Relaxed structures from a DFT study of these cases:
- a 2-atom Rh cluster on TiN(111), with a full layer of O in the places of the next N
- a single Rh adatom on TiN(111), with a full layer of O in the places of the next N
- a 3-atom Rh cluster on TiN(111), with a full layer of O in the places of the next N
- a 4-atom Rh cluster on TiN(111), with a full layer of O in the places of the next N
- a 5-atom Rh cluster on TiN(111), with a full layer of O in the places of the next N
- a 6-atom Rh cluster on TiN(111), with a full layer of O in the places of the next N

They can include metastable forms and reference structures, such as a clean host or a free molecule. Learned potentials proposed many of the starting structures, and made any amorphous part.

A slab (N36O24Rh3Ti48), relaxed in r2SCAN+rVV10 with the first 48 atoms held:
111
Lattice="10.3475 0 0 -5.1737 8.9612 0 0 0 27.7" pbc="T T F"
O 1.725 0 2
O 6.898 0 2
O -0.862 1.494 2
O 4.311 1.494 2
O 1.725 2.987 2
O 6.898 2.987 2
O -0.862 4.481 2
O 4.311 4.481 2
O -3.449 5.974 2
O 1.725 5.974 2
O -0.862 7.468 2
O 4.311 7.468 2
Ti 3.449 0 2.95
Ti 8.623 0 2.95
Ti 0.862 1.494 2.95
Ti 6.036 1.494 2.95
Ti -1.725 2.987 2.95
Ti 3.449 2.987 2.95
Ti 0.862 4.481 2.95
Ti 6.036 4.481 2.95
Ti -1.725 5.974 2.95
Ti 3.449 5.974 2.95
Ti -4.312 7.468 2.95
Ti 0.862 7.468 2.95
N 0 0 4.17
N 5.174 0 4.17
N 2.587 1.494 4.17
N 7.761 1.494 4.17
N 0 2.987 4.17
N 5.174 2.987 4.17
N -2.587 4.481 4.17
N 2.587 4.481 4.17
N 0 5.974 4.17
N 5.174 5.974 4.17
N -2.587 7.468 4.17
N 2.587 7.468 4.17
Ti 1.725 0 5.389
Ti 6.898 0 5.389
Ti -0.862 1.494 5.389
Ti 4.311 1.494 5.389
Ti 1.725 2.987 5.389
Ti 6.898 2.987 5.389
Ti -0.862 4.481 5.389
Ti 4.311 4.481 5.389
Ti -3.449 5.974 5.389
Ti 1.725 5.974 5.389
Ti -0.862 7.468 5.389
Ti 4.311 7.468 5.389
N 3.436 0.005 6.62
N 8.628 0.006 6.605
N 0.873 1.485 6.62
N 6.02 1.494 6.602
N -1.713 2.977 6.598
N 3.444 2.978 6.617
N 0.871 4.467 6.602
N 6.032 4.485 6.604
N -1.722 5.982 6.605
N 3.454 5.973 6.604
N -4.304 7.481 6.608
N 0.847 7.473 6.598
Ti 5.157 0.001 7.823
Ti 7.739 1.499 7.769
Ti 0.009 2.973 7.823
Ti 5.177 2.998 7.804
Ti -2.571 4.467 7.752
Ti 2.595 4.489 7.804
Ti 0.016 5.958 7.769
Ti 5.19 6.002 7.797
Ti -2.586 7.453 7.828
Ti 2.567 7.475 7.752
Ti 5.16 8.954 7.828
Ti 2.588 1.496 7.89
N 6.872 0.009 9.014
N 6.9 2.993 9.026
N -0.841 4.463 9.014
N 4.321 4.498 9.039
N -3.44 5.98 9.036
N 1.729 5.979 9.026
N 4.312 7.478 9.036
N -0.858 1.503 9.055
N 4.318 1.488 9.078
N 1.716 2.99 9.078
N -0.856 7.477 9.055
N -3.472 8.922 9.082
Ti 8.547 0.019 10.241
Ti 6.075 4.568 10.249
Ti -1.67 5.917 10.241
Ti 3.506 6.052 10.249
Ti 5.972 1.511 10.316
Ti 3.472 3.027 10.252
Ti 8.581 2.96 10.271
Ti 0.909 4.434 10.316
Ti 0.86 7.418 10.272
Ti 3.476 0.029 10.415
Ti 0.874 1.532 10.415
Ti -4.202 7.658 10.575
O 7.718 1.509 11.205
O -2.576 4.462 11.185
O 0.035 5.946 11.205
O 5.214 6.044 11.206
O 2.566 7.468 11.185
O -0.12 3.047 11.293
O 5.286 3.101 11.264
O 2.629 4.635 11.264
O -2.468 7.212 11.276
O 0.112 8.887 11.293
O 4.892 8.936 11.276
O 1.906 0.315 11.508
Rh 4.144 1.693 12.277
Rh 1.981 2.942 12.276
Rh 2.152 0.741 13.347

A slab (N36O24Rh3Ti48, net moment 0.8 μB), relaxed in RPBE with the first 48 atoms held:
111
Lattice="10.3475 0 0 -5.1737 8.9612 0 0 0 27.7" pbc="T T F"
O 1.725 0 2
O 6.898 0 2
O -0.862 1.494 2
O 4.311 1.494 2
O 1.725 2.987 2
O 6.898 2.987 2
O -0.862 4.481 2
O 4.311 4.481 2
O -3.449 5.974 2
O 1.725 5.974 2
O -0.862 7.468 2
O 4.311 7.468 2
Ti 3.449 0 2.95
Ti 8.623 0 2.95
Ti 0.862 1.494 2.95
Ti 6.036 1.494 2.95
Ti -1.725 2.987 2.95
Ti 3.449 2.987 2.95
Ti 0.862 4.481 2.95
Ti 6.036 4.481 2.95
Ti -1.725 5.974 2.95
Ti 3.449 5.974 2.95
Ti -4.312 7.468 2.95
Ti 0.862 7.468 2.95
N 0 0 4.17
N 5.174 0 4.17
N 2.587 1.494 4.17
N 7.761 1.494 4.17
N 0 2.987 4.17
N 5.174 2.987 4.17
N -2.587 4.481 4.17
N 2.587 4.481 4.17
N 0 5.974 4.17
N 5.174 5.974 4.17
N -2.587 7.468 4.17
N 2.587 7.468 4.17
Ti 1.725 0 5.389
Ti 6.898 0 5.389
Ti -0.862 1.494 5.389
Ti 4.311 1.494 5.389
Ti 1.725 2.987 5.389
Ti 6.898 2.987 5.389
Ti -0.862 4.481 5.389
Ti 4.311 4.481 5.389
Ti -3.449 5.974 5.389
Ti 1.725 5.974 5.389
Ti -0.862 7.468 5.389
Ti 4.311 7.468 5.389
N 3.446 0.007 6.631
N 8.619 0.006 6.644
N 0.851 1.499 6.639
N 6.041 1.501 6.647
N 3.451 2.987 6.634
N 8.618 2.989 6.649
N 0.857 4.473 6.64
N -1.729 5.966 6.644
N 3.451 5.965 6.637
N 0.865 7.471 6.627
N 6.033 7.461 6.627
N 6.043 4.473 6.651
Ti 0.006 5.982 7.837
Ti -2.596 7.473 7.839
Ti 2.586 7.454 7.842
Ti -0.01 8.947 7.85
Ti 5.181 8.945 7.839
Ti 2.569 1.504 7.855
Ti 7.763 1.511 7.907
Ti -0.02 2.988 7.906
Ti 5.158 2.993 7.877
Ti 2.58 4.467 7.867
Ti 7.761 4.465 7.92
Ti 5.176 5.976 7.868
N 4.312 1.494 9.117
N 1.725 2.986 9.118
N 4.326 4.473 9.143
N 1.727 5.976 9.111
N 6.887 5.976 9.122
N -0.843 7.498 9.085
N 4.318 7.454 9.108
N 1.716 8.948 9.105
N -3.45 8.958 9.107
N 9.464 1.514 9.17
N 6.921 2.985 9.212
N -0.881 4.454 9.173
Ti 0.845 1.478 10.333
Ti 0.854 4.499 10.328
Ti -1.648 6.066 10.267
Ti 3.509 8.906 10.327
Ti 3.448 0.029 10.384
Ti 6.031 1.494 10.382
Ti 3.396 2.984 10.386
Ti 6.029 4.434 10.439
Ti 3.466 5.938 10.388
Ti -4.282 7.446 10.383
Ti 0.901 7.48 10.41
Ti 8.573 3.005 10.725
O 2.579 1.476 11.345
O 2.583 4.484 11.349
O 0.022 6.01 11.336
O 2.589 7.427 11.336
O -2.586 7.514 11.336
O -0.021 8.925 11.343
O 5.185 8.931 11.342
O 7.75 1.24 11.412
O -2.568 4.807 11.431
O 5.168 5.998 11.371
O 0.1 2.98 11.464
O 5.019 2.951 11.452
Rh 6.829 2.667 12.565
Rh -1.144 3.179 13.219
Rh -2.841 4.945 13.401

A slab (N36O24Rh3Ti48, net moment 0.6 μB), relaxed in PBEsol with the first 48 atoms held:
111
Lattice="10.3475 0 0 -5.1737 8.9612 0 0 0 27.7" pbc="T T F"
O 1.725 0 2
O 6.898 0 2
O -0.862 1.494 2
O 4.311 1.494 2
O 1.725 2.987 2
O 6.898 2.987 2
O -0.862 4.481 2
O 4.311 4.481 2
O -3.449 5.974 2
O 1.725 5.974 2
O -0.862 7.468 2
O 4.311 7.468 2
Ti 3.449 0 2.95
Ti 8.623 0 2.95
Ti 0.862 1.494 2.95
Ti 6.036 1.494 2.95
Ti -1.725 2.987 2.95
Ti 3.449 2.987 2.95
Ti 0.862 4.481 2.95
Ti 6.036 4.481 2.95
Ti -1.725 5.974 2.95
Ti 3.449 5.974 2.95
Ti -4.312 7.468 2.95
Ti 0.862 7.468 2.95
N 0 0 4.17
N 5.174 0 4.17
N 2.587 1.494 4.17
N 7.761 1.494 4.17
N 0 2.987 4.17
N 5.174 2.987 4.17
N -2.587 4.481 4.17
N 2.587 4.481 4.17
N 0 5.974 4.17
N 5.174 5.974 4.17
N -2.587 7.468 4.17
N 2.587 7.468 4.17
Ti 1.725 0 5.389
Ti 6.898 0 5.389
Ti -0.862 1.494 5.389
Ti 4.311 1.494 5.389
Ti 1.725 2.987 5.389
Ti 6.898 2.987 5.389
Ti -0.862 4.481 5.389
Ti 4.311 4.481 5.389
Ti -3.449 5.974 5.389
Ti 1.725 5.974 5.389
Ti -0.862 7.468 5.389
Ti 4.311 7.468 5.389
N 3.447 0.01 6.581
N 8.621 0.006 6.596
N 0.85 1.498 6.592
N 6.042 1.502 6.599
N 3.45 2.987 6.591
N 8.618 2.99 6.606
N 0.855 4.472 6.591
N 6.043 4.474 6.603
N -1.728 5.966 6.596
N 3.451 5.964 6.59
N 0.867 7.469 6.583
N 6.034 7.461 6.585
Ti 2.57 1.496 7.777
Ti 7.765 1.499 7.818
Ti -0.012 2.987 7.823
Ti 5.162 2.993 7.8
Ti 2.575 4.471 7.782
Ti 7.757 4.475 7.837
Ti 0.008 5.976 7.765
Ti 5.175 5.969 7.789
Ti -2.587 7.478 7.754
Ti 2.594 7.456 7.767
Ti -0.012 8.95 7.767
Ti 5.18 8.947 7.767
N 4.308 1.491 9.006
N 1.722 2.983 9.01
N 4.331 4.469 9.04
N 1.73 5.973 9.003
N 6.886 5.977 9.008
N -0.839 7.506 8.972
N 4.317 7.455 9.003
N 1.721 8.948 8.997
N -3.45 8.958 9
N 9.466 1.514 9.062
N 6.906 2.991 9.089
N -0.877 4.454 9.061
Ti -1.631 6.087 10.139
Ti 3.447 0.026 10.243
Ti 0.846 1.475 10.221
Ti 6.025 1.47 10.241
Ti 3.387 2.979 10.232
Ti 0.856 4.492 10.211
Ti 3.462 5.937 10.243
Ti -4.28 7.441 10.219
Ti 0.903 7.48 10.246
Ti 3.505 8.903 10.218
Ti 6.022 4.407 10.377
Ti 8.595 3.005 10.477
O 7.743 1.242 11.248
O 2.579 1.472 11.178
O 2.585 4.481 11.18
O -2.585 4.816 11.206
O 0.022 6.01 11.171
O 5.172 5.989 11.2
O 2.594 7.429 11.167
O -2.583 7.505 11.166
O -0.021 8.923 11.171
O 5.185 8.927 11.175
O 5.012 2.933 11.288
O 0.122 2.978 11.296
Rh 6.831 2.685 12.293
Rh -1.194 3.237 12.885
Rh 7.439 4.936 13.105

A slab (N36O24Rh3Ti48, net moment 5.4 μB), relaxed in RPBE with the first 48 atoms held:
111
Lattice="10.3475 0 0 -5.1737 8.9612 0 0 0 27.7" pbc="T T F"
O 1.725 0 2
O 6.898 0 2
O -0.862 1.494 2
O 4.311 1.494 2
O 1.725 2.987 2
O 6.898 2.987 2
O -0.862 4.481 2
O 4.311 4.481 2
O -3.449 5.974 2
O 1.725 5.974 2
O -0.862 7.468 2
O 4.311 7.468 2
Ti 3.449 0 2.95
Ti 8.623 0 2.95
Ti 0.862 1.494 2.95
Ti 6.036 1.494 2.95
Ti -1.725 2.987 2.95
Ti 3.449 2.987 2.95
Ti 0.862 4.481 2.95
Ti 6.036 4.481 2.95
Ti -1.725 5.974 2.95
Ti 3.449 5.974 2.95
Ti -4.312 7.468 2.95
Ti 0.862 7.468 2.95
N 0 0 4.17
N 5.174 0 4.17
N 2.587 1.494 4.17
N 7.761 1.494 4.17
N 0 2.987 4.17
N 5.174 2.987 4.17
N -2.587 4.481 4.17
N 2.587 4.481 4.17
N 0 5.974 4.17
N 5.174 5.974 4.17
N -2.587 7.468 4.17
N 2.587 7.468 4.17
Ti 1.725 0 5.389
Ti 6.898 0 5.389
Ti -0.862 1.494 5.389
Ti 4.311 1.494 5.389
Ti 1.725 2.987 5.389
Ti 6.898 2.987 5.389
Ti -0.862 4.481 5.389
Ti 4.311 4.481 5.389
Ti -3.449 5.974 5.389
Ti 1.725 5.974 5.389
Ti -0.862 7.468 5.389
Ti 4.311 7.468 5.389
N 3.453 0 6.636
N 8.624 0 6.639
N 0.864 1.492 6.642
N 6.04 1.494 6.641
N 3.449 2.989 6.642
N 8.621 2.986 6.642
N 0.861 4.478 6.64
N 6.034 4.484 6.64
N -1.725 5.973 6.641
N 3.448 5.975 6.642
N -4.31 7.469 6.642
N 0.866 7.467 6.641
Ti 5.177 0 7.869
Ti 10.343 0 7.876
Ti 2.593 1.489 7.874
Ti 7.768 1.486 7.882
Ti 0 2.985 7.873
Ti 5.178 2.988 7.865
Ti 2.582 4.484 7.875
Ti 7.756 4.477 7.875
Ti 0.005 5.974 7.865
Ti 5.174 5.977 7.873
Ti -2.581 7.472 7.873
Ti 2.594 7.475 7.882
N 1.735 0 9.124
N 6.905 0 9.131
N 4.305 1.495 9.129
N 9.482 1.494 9.136
N 1.728 2.995 9.129
N 6.898 2.993 9.133
N -0.862 4.479 9.135
N 4.312 4.482 9.135
N 1.724 5.969 9.133
N 6.901 5.967 9.129
N -0.869 7.466 9.129
N 4.309 7.468 9.136
Ti 0.872 1.503 10.338
Ti 6.019 1.501 10.34
Ti -4.301 7.46 10.337
Ti 0.846 7.461 10.34
Ti 3.456 0 10.416
Ti 8.632 0 10.373
Ti 3.446 2.987 10.395
Ti 8.621 2.977 10.394
Ti 0.853 4.476 10.415
Ti 6.027 4.486 10.416
Ti -1.728 5.974 10.395
Ti 3.447 5.984 10.395
O 0.057 0 11.433
O 5.178 0 11.365
O 2.597 1.49 11.361
O 7.728 1.515 11.425
O 0 2.985 11.359
O 5.169 2.996 11.355
O 2.581 4.478 11.357
O 7.754 4.484 11.357
O -0.005 5.966 11.355
O 5.173 5.976 11.359
O 2.554 7.447 11.425
O -2.576 7.472 11.361
Rh 2.555 8.96 13.111
Rh 5.131 8.96 13.596
Rh 3.601 8.953 15.338

A slab (N36O24Rh3Ti48, net moment 3.6 μB), relaxed in PBEsol with the first 48 atoms held:
111
Lattice="10.3475 0 0 -5.1737 8.9612 0 0 0 27.7" pbc="T T F"
O 1.725 0 2
O 6.898 0 2
O -0.862 1.494 2
O 4.311 1.494 2
O 1.725 2.987 2
O 6.898 2.987 2
O -0.862 4.481 2
O 4.311 4.481 2
O -3.449 5.974 2
O 1.725 5.974 2
O -0.862 7.468 2
O 4.311 7.468 2
Ti 3.449 0 2.95
Ti 8.623 0 2.95
Ti 0.862 1.494 2.95
Ti 6.036 1.494 2.95
Ti -1.725 2.987 2.95
Ti 3.449 2.987 2.95
Ti 0.862 4.481 2.95
Ti 6.036 4.481 2.95
Ti -1.725 5.974 2.95
Ti 3.449 5.974 2.95
Ti -4.312 7.468 2.95
Ti 0.862 7.468 2.95
N 0 0 4.17
N 5.174 0 4.17
N 2.587 1.494 4.17
N 7.761 1.494 4.17
N 0 2.987 4.17
N 5.174 2.987 4.17
N -2.587 4.481 4.17
N 2.587 4.481 4.17
N 0 5.974 4.17
N 5.174 5.974 4.17
N -2.587 7.468 4.17
N 2.587 7.468 4.17
Ti 1.725 0 5.389
Ti 6.898 0 5.389
Ti -0.862 1.494 5.389
Ti 4.311 1.494 5.389
Ti 1.725 2.987 5.389
Ti 6.898 2.987 5.389
Ti -0.862 4.481 5.389
Ti 4.311 4.481 5.389
Ti -3.449 5.974 5.389
Ti 1.725 5.974 5.389
Ti -0.862 7.468 5.389
Ti 4.311 7.468 5.389
N 3.455 0 6.592
N 8.624 0 6.596
N 0.863 1.492 6.595
N 6.04 1.493 6.595
N 3.449 2.987 6.595
N 8.621 2.986 6.595
N 0.861 4.479 6.593
N 6.035 4.482 6.593
N -1.725 5.974 6.594
N 3.448 5.975 6.595
N -4.311 7.469 6.595
N 0.866 7.469 6.595
Ti 0.002 0 7.794
Ti 5.181 0 7.801
Ti 2.589 1.49 7.795
Ti 7.767 1.488 7.804
Ti 0.001 2.985 7.792
Ti 5.178 2.986 7.784
Ti 2.585 4.482 7.796
Ti 7.759 4.48 7.796
Ti 0.004 5.976 7.784
Ti 5.175 5.976 7.791
Ti -2.585 7.472 7.795
Ti 2.593 7.473 7.804
N 1.735 0 9.017
N 6.905 0 9.03
N 4.304 1.496 9.021
N 9.484 1.492 9.027
N 1.728 2.995 9.019
N 6.897 2.992 9.021
N -0.863 4.478 9.024
N 4.311 4.484 9.024
N -3.446 5.967 9.019
N 1.723 5.969 9.021
N -0.869 7.465 9.021
N 4.311 7.47 9.028
Ti 8.61 0 10.219
Ti 0.878 1.512 10.207
Ti 6.018 1.506 10.215
Ti -4.295 7.449 10.207
Ti 0.844 7.455 10.216
Ti 3.451 0 10.274
Ti 3.448 2.983 10.254
Ti 8.622 2.985 10.261
Ti 0.857 4.476 10.269
Ti 6.031 4.486 10.27
Ti -1.725 5.979 10.254
Ti 3.448 5.978 10.263
O 5.164 0 11.203
O 2.596 1.491 11.193
O 0 2.99 11.188
O 5.17 2.998 11.186
O -2.591 4.488 11.183
O 2.583 4.474 11.183
O -0.005 5.963 11.185
O 5.174 5.971 11.188
O -2.578 7.471 11.193
O 0.074 0.001 11.263
O 7.727 1.557 11.258
O 2.552 7.405 11.257
Rh 7.686 0.006 12.682
Rh 4.917 8.941 13.249
Rh 3.394 8.882 14.923

A slab (N36O24Rh4Ti48, net moment 6.5 μB), relaxed in r2SCAN+rVV10 with the first 48 atoms held:
112
Lattice="10.3475 0 0 -5.1737 8.9612 0 0 0 27.7" pbc="T T F"
O 1.725 0 2
O 6.898 0 2
O -0.862 1.494 2
O 4.311 1.494 2
O 1.725 2.987 2
O 6.898 2.987 2
O -0.862 4.481 2
O 4.311 4.481 2
O -3.449 5.974 2
O 1.725 5.974 2
O -0.862 7.468 2
O 4.311 7.468 2
Ti 3.449 0 2.95
Ti 8.623 0 2.95
Ti 0.862 1.494 2.95
Ti 6.036 1.494 2.95
Ti -1.725 2.987 2.95
Ti 3.449 2.987 2.95
Ti 0.862 4.481 2.95
Ti 6.036 4.481 2.95
Ti -1.725 5.974 2.95
Ti 3.449 5.974 2.95
Ti -4.312 7.468 2.95
Ti 0.862 7.468 2.95
N 0 0 4.17
N 5.174 0 4.17
N 2.587 1.494 4.17
N 7.761 1.494 4.17
N 0 2.987 4.17
N 5.174 2.987 4.17
N -2.587 4.481 4.17
N 2.587 4.481 4.17
N 0 5.974 4.17
N 5.174 5.974 4.17
N -2.587 7.468 4.17
N 2.587 7.468 4.17
Ti 1.725 0 5.389
Ti 6.898 0 5.389
Ti -0.862 1.494 5.389
Ti 4.311 1.494 5.389
Ti 1.725 2.987 5.389
Ti 6.898 2.987 5.389
Ti -0.862 4.481 5.389
Ti 4.311 4.481 5.389
Ti -3.449 5.974 5.389
Ti 1.725 5.974 5.389
Ti -0.862 7.468 5.389
Ti 4.311 7.468 5.389
N 3.448 0.003 6.607
N 0.862 1.495 6.611
N 6.036 1.491 6.606
N -1.721 2.985 6.61
N 3.448 2.989 6.611
N 0.861 4.482 6.612
N 6.039 4.479 6.605
N -1.721 5.977 6.611
N 3.449 5.97 6.61
N -4.309 7.466 6.606
N 0.858 7.467 6.611
N 3.449 8.958 6.605
Ti 5.165 0.002 7.824
Ti 2.584 1.498 7.824
Ti 7.762 1.484 7.811
Ti 0.01 2.993 7.835
Ti 5.18 2.986 7.817
Ti -2.582 4.481 7.812
Ti 2.577 4.475 7.835
Ti 0.003 5.968 7.84
Ti 5.181 5.968 7.811
Ti -2.584 7.476 7.825
Ti 2.584 7.464 7.812
Ti 5.172 8.955 7.817
N 9.477 1.484 9.047
N 4.324 4.482 9.047
N 6.901 0.006 9.059
N 4.319 1.487 9.057
N 1.718 2.998 9.075
N 6.886 2.986 9.052
N -0.856 4.485 9.07
N 1.717 5.971 9.07
N 6.892 5.975 9.059
N -0.862 7.467 9.059
N 4.318 7.478 9.052
N -3.447 8.952 9.057
Ti 0.867 1.472 10.234
Ti 3.465 2.973 10.233
Ti 8.586 3 10.243
Ti 3.456 6.012 10.241
Ti 8.62 0.009 10.315
Ti 6.03 1.494 10.315
Ti 0.86 4.486 10.327
Ti 6.028 4.486 10.313
Ti -1.746 5.977 10.269
Ti -4.31 7.473 10.315
Ti 0.87 7.487 10.268
Ti -1.715 8.943 10.286
O 5.174 0.013 11.243
O 7.763 1.489 11.241
O 5.186 2.992 11.245
O 7.757 4.476 11.238
O 5.177 5.97 11.241
O -2.598 7.474 11.243
O 2.593 7.469 11.238
O 5.164 8.954 11.245
O 2.599 1.473 11.309
O -0.06 2.926 11.253
O 2.669 4.502 11.253
O -0.037 6.037 11.32
Rh 0.476 5.155 13.16
Rh 2.195 2.176 13.265
Rh -0.111 2.84 13.339
Rh 2.774 4.505 13.34

A slab (N36O24Rh4Ti48, net moment 6.5 μB), relaxed in r2SCAN+rVV10 with the first 48 atoms held:
112
Lattice="10.3475 0 0 -5.1737 8.9612 0 0 0 27.7" pbc="T T F"
O 1.725 0 2
O 6.898 0 2
O -0.862 1.494 2
O 4.311 1.494 2
O 1.725 2.987 2
O 6.898 2.987 2
O -0.862 4.481 2
O 4.311 4.481 2
O -3.449 5.974 2
O 1.725 5.974 2
O -0.862 7.468 2
O 4.311 7.468 2
Ti 3.449 0 2.95
Ti 8.623 0 2.95
Ti 0.862 1.494 2.95
Ti 6.036 1.494 2.95
Ti -1.725 2.987 2.95
Ti 3.449 2.987 2.95
Ti 0.862 4.481 2.95
Ti 6.036 4.481 2.95
Ti -1.725 5.974 2.95
Ti 3.449 5.974 2.95
Ti -4.312 7.468 2.95
Ti 0.862 7.468 2.95
N 0 0 4.17
N 5.174 0 4.17
N 2.587 1.494 4.17
N 7.761 1.494 4.17
N 0 2.987 4.17
N 5.174 2.987 4.17
N -2.587 4.481 4.17
N 2.587 4.481 4.17
N 0 5.974 4.17
N 5.174 5.974 4.17
N -2.587 7.468 4.17
N 2.587 7.468 4.17
Ti 1.725 0 5.389
Ti 6.898 0 5.389
Ti -0.862 1.494 5.389
Ti 4.311 1.494 5.389
Ti 1.725 2.987 5.389
Ti 6.898 2.987 5.389
Ti -0.862 4.481 5.389
Ti 4.311 4.481 5.389
Ti -3.449 5.974 5.389
Ti 1.725 5.974 5.389
Ti -0.862 7.468 5.389
Ti 4.311 7.468 5.389
N 3.451 0 6.611
N 0.86 1.493 6.607
N 6.032 1.492 6.611
N 3.446 2.989 6.606
N 8.62 2.986 6.605
N 0.859 4.482 6.611
N 6.034 4.482 6.607
N -1.723 5.974 6.611
N 3.45 5.979 6.612
N -4.308 7.468 6.607
N 0.864 7.468 6.612
N 3.45 8.957 6.612
Ti 2.583 1.499 7.818
Ti 7.759 1.489 7.812
Ti -0.009 2.983 7.813
Ti 5.165 2.992 7.813
Ti 2.585 4.486 7.812
Ti 7.756 4.476 7.818
Ti -0.001 5.985 7.835
Ti 5.18 5.981 7.825
Ti -2.581 7.468 7.824
Ti 2.579 7.468 7.839
Ti -5.167 8.955 7.825
Ti -0.001 8.951 7.836
N 4.306 1.506 9.048
N -0.867 4.468 9.048
N 1.715 0.002 9.057
N -0.859 1.498 9.059
N 1.73 2.976 9.052
N 6.903 2.997 9.052
N 4.315 4.476 9.059
N 1.725 5.981 9.068
N 6.889 5.972 9.057
N -0.851 7.467 9.073
N 4.311 7.467 9.06
N 1.725 8.954 9.068
Ti 3.429 0.006 10.235
Ti 6.066 1.516 10.243
Ti 0.891 4.456 10.243
Ti -1.745 5.967 10.235
Ti 8.634 0.016 10.269
Ti 0.864 1.487 10.314
Ti -1.714 2.992 10.318
Ti 3.46 2.979 10.318
Ti 6.039 4.484 10.313
Ti 3.46 5.955 10.27
Ti 0.866 7.467 10.318
Ti 6.014 7.466 10.293
O 0.011 0.005 11.244
O 2.586 1.506 11.245
O 7.758 1.499 11.239
O -0.005 2.986 11.242
O 5.168 2.988 11.242
O 2.584 4.474 11.239
O 7.76 4.468 11.245
O 5.184 5.968 11.244
O 5.154 0.078 11.253
O -0.019 5.895 11.252
O -2.612 7.467 11.311
O 2.651 7.467 11.32
Rh 1.648 7.467 13.177
Rh 5.11 0.17 13.345
Rh -0.063 5.803 13.345
Rh -1.792 7.467 13.264

A slab (N36O24Rh4Ti48, net moment 1 μB), relaxed in r2SCAN+rVV10 with the first 48 atoms held:
112
Lattice="10.3475 0 0 -5.1737 8.9612 0 0 0 27.7" pbc="T T F"
O 1.725 0 2
O 6.898 0 2
O -0.862 1.494 2
O 4.311 1.494 2
O 1.725 2.987 2
O 6.898 2.987 2
O -0.862 4.481 2
O 4.311 4.481 2
O -3.449 5.974 2
O 1.725 5.974 2
O -0.862 7.468 2
O 4.311 7.468 2
Ti 3.449 0 2.95
Ti 8.623 0 2.95
Ti 0.862 1.494 2.95
Ti 6.036 1.494 2.95
Ti -1.725 2.987 2.95
Ti 3.449 2.987 2.95
Ti 0.862 4.481 2.95
Ti 6.036 4.481 2.95
Ti -1.725 5.974 2.95
Ti 3.449 5.974 2.95
Ti -4.312 7.468 2.95
Ti 0.862 7.468 2.95
N 0 0 4.17
N 5.174 0 4.17
N 2.587 1.494 4.17
N 7.761 1.494 4.17
N 0 2.987 4.17
N 5.174 2.987 4.17
N -2.587 4.481 4.17
N 2.587 4.481 4.17
N 0 5.974 4.17
N 5.174 5.974 4.17
N -2.587 7.468 4.17
N 2.587 7.468 4.17
Ti 1.725 0 5.389
Ti 6.898 0 5.389
Ti -0.862 1.494 5.389
Ti 4.311 1.494 5.389
Ti 1.725 2.987 5.389
Ti 6.898 2.987 5.389
Ti -0.862 4.481 5.389
Ti 4.311 4.481 5.389
Ti -3.449 5.974 5.389
Ti 1.725 5.974 5.389
Ti -0.862 7.468 5.389
Ti 4.311 7.468 5.389
N 3.447 0.001 6.608
N 8.62 -0.001 6.608
N 0.86 1.498 6.609
N 6.037 1.491 6.608
N -1.725 2.987 6.608
N 3.452 2.989 6.608
N 0.864 4.481 6.608
N 6.041 4.481 6.609
N -1.725 5.975 6.608
N 3.451 5.973 6.608
N -4.311 7.471 6.608
N 0.86 7.464 6.609
Ti -0.003 0.005 7.814
Ti 2.584 1.499 7.813
Ti 7.761 1.493 7.825
Ti -0.005 2.998 7.831
Ti 5.18 2.987 7.813
Ti -2.575 4.481 7.831
Ti 2.588 4.481 7.826
Ti -0.005 5.965 7.83
Ti 5.18 5.974 7.812
Ti -2.587 7.469 7.826
Ti 2.585 7.463 7.812
Ti -0.003 8.958 7.811
N 6.904 0.009 9.055
N 4.312 1.494 9.061
N 9.484 1.486 9.057
N 1.732 2.985 9.058
N 6.892 2.983 9.056
N -0.861 4.482 9.068
N 4.302 4.481 9.056
N 1.732 5.978 9.057
N 6.893 5.979 9.058
N -0.863 7.476 9.057
N 4.311 7.468 9.061
N -3.444 8.953 9.056
Ti 8.619 2.981 10.247
Ti 8.628 0.009 10.315
Ti 0.877 1.471 10.254
Ti 6.039 1.503 10.311
Ti 3.441 2.988 10.312
Ti 0.87 4.483 10.254
Ti 6.008 4.483 10.256
Ti -1.726 5.982 10.254
Ti 3.442 5.977 10.311
Ti -4.308 7.463 10.309
Ti 0.876 7.492 10.254
Ti -1.72 8.956 10.313
O 5.171 0.003 11.237
O 2.591 1.496 11.237
O 7.754 1.483 11.241
O 5.173 2.984 11.236
O 2.6 4.482 11.242
O 5.174 5.978 11.237
O -2.593 7.48 11.242
O 2.591 7.468 11.237
O 5.171 8.959 11.237
O 0.018 2.949 11.282
O 7.718 4.477 11.282
O 0.024 6.015 11.279
Rh -0.133 3.309 13.33
Rh -2.244 4.528 13.33
Rh -0.155 5.708 13.334
Rh -0.889 4.436 15.353
